Relaxed structures: Fm-3m Fe3Si(110) on Im-3m Fe(110)

1 cell of Fe3Si(110) on 4 of Fe(110), with [1-10] along [1-10]; the film is strained by +1.8% and +1.8% in the plane and −2.0% along its normal. The learned potential PET-MAD placed the film on the substrate, for up to three pairs of terminations. DFT then relaxed up to 6 Å on each side of the interface, with the rest of the substrate held and the rest of the film rigid, and the same atoms of each slab alone.

The interface (42 Fe and 6 Si atoms), relaxed in r2SCAN+rVV10:
48
Lattice="-3.2966 2.3311 0 -3.2966 -4.6621 0 0 0 35.84" pbc="T T F"
Fe -2.473 -3.497 7.035
Fe -3.297 -1.166 7.035
Fe -0.824 -1.166 7.035
Fe -1.648 1.165 7.035
Fe -4.121 -2.331 9.053
Fe -1.648 -2.331 9.053
Fe -2.473 0 9.053
Fe 0 0 9.053
Fe -2.473 -3.497 11.072
Fe -3.297 -1.166 11.072
Fe -0.824 -1.166 11.072
Fe -1.648 1.166 11.072
Fe -4.121 -2.331 13.093
Fe -1.649 -2.332 13.084
Fe -2.473 -0.001 13.093
Fe 0 -0.001 13.084
Fe -2.47 -3.494 15.101
Fe -3.297 -1.167 15.108
Fe -4.124 1.16 15.101
Fe -1.649 1.164 15.093
Fe -4.124 -2.336 17.096
Fe -2.472 0 17.097
Fe -0.001 -0.002 17.11
Fe -1.649 -2.333 17.165
Fe -2.478 -3.505 19.084
Si -3.299 -1.168 19.096
Fe -0.822 -1.162 19.085
Fe -1.65 1.163 19.127
Fe -4.117 -2.325 21.051
Fe -1.651 -2.333 21.066
Fe -2.481 -0.011 21.051
Si -0.002 -0.003 21.057
Fe -2.481 -3.508 23.009
Si -3.299 -1.168 22.997
Fe -0.821 -1.16 23.009
Fe -1.651 1.163 23.009
Fe -4.123 -2.334 24.967
Fe -1.651 -2.334 24.967
Fe -2.475 -0.003 24.967
Si -0.002 -0.003 24.967
Fe -2.475 -3.499 26.91
Si -3.299 -1.168 26.91
Fe -0.827 -1.168 26.91
Fe -1.651 1.163 26.91
Fe -4.123 -2.334 28.854
Fe -1.651 -2.334 28.854
Fe -2.475 -0.003 28.854
Si -0.002 -0.003 28.854

The strained slab of Fm-3m Fe3Si(110) alone (18 Fe and 6 Si atoms), relaxed in r2SCAN+rVV10:
24
Lattice="-3.2966 2.3311 0 -3.2966 -4.6621 0 0 0 23.04" pbc="T T F"
Fe -5.749 -1.149 6.502
Fe -4.13 1.14 6.502
Si -3.291 -1.17 6.596
Fe -1.643 1.161 6.674
Fe -4.114 -2.332 8.556
Fe -4.941 -0.003 8.567
Fe -2.47 -0.006 8.556
Si -3.292 2.328 8.557
Fe -5.776 -1.179 10.525
Si -3.295 -1.167 10.513
Fe -4.11 1.176 10.525
Fe -1.647 1.164 10.529
Fe -4.122 -2.33 12.492
Fe -1.649 -2.33 12.492
Fe -2.474 0.001 12.492
Si -0.001 0.001 12.492
Fe -2.474 -3.496 14.435
Si -3.298 -1.165 14.435
Fe -0.825 -1.165 14.435
Fe -1.649 1.166 14.435
Fe -4.122 -2.33 16.379
Fe -1.649 -2.33 16.379
Fe -2.474 0.001 16.379
Si -0.001 0.001 16.379
